Relaxed structures: Pm-3m KZnF3(110) on Fm-3m CaF2(110)

1 cell of KZnF3(110) on 1 of CaF2(110), with [001] along [1-10]; the film is strained by −4.9% and −4.9% in the plane and +4.8% along its normal. The learned potential PET-MAD placed the film on the substrate, for up to three pairs of terminations. DFT then relaxed up to 6 Å on each side of the interface, with the rest of the substrate held and the rest of the film rigid, and the same atoms of each slab alone.

The strained slab of Pm-3m KZnF3(110) alone (21 F, 7 K and 7 Zn atoms), relaxed in r2SCAN+rVV10:
35
Lattice="3.8374 0 0 0 5.4269 0 0 0 33.6" pbc="T T F"
F 3.836 4.363 6.659
F 1.918 0.733 7.684
K 1.918 3.265 7.822
Zn 3.837 0.367 7.864
F 3.836 1.843 9.23
F 3.837 4.602 9.473
F 1.918 3.107 10.83
Zn 3.837 3.116 10.815
K 1.918 0.43 10.865
F 0 1.762 12.318
F 0 4.476 12.318
Zn 0 0.406 13.813
F 1.919 0.406 13.813
K 1.919 3.119 13.813
F 0 1.762 15.307
F 0 4.476 15.307
K 1.919 0.406 16.802
Zn 0 3.119 16.802
F 1.919 3.119 16.802
F 0 1.762 18.297
F 0 4.476 18.297
Zn 0 0.406 19.792
F 1.919 0.406 19.792
K 1.919 3.119 19.792
F 0 1.762 21.287
F 0 4.476 21.287
K 1.919 0.431 22.747
Zn 0 3.116 22.787
F 1.92 3.111 22.78
F 3.836 4.594 24.145
F 3.835 1.833 24.365
Zn 0.001 0.367 25.746
K 1.917 3.269 25.771
F 1.921 0.739 25.919
F 3.834 4.369 26.964
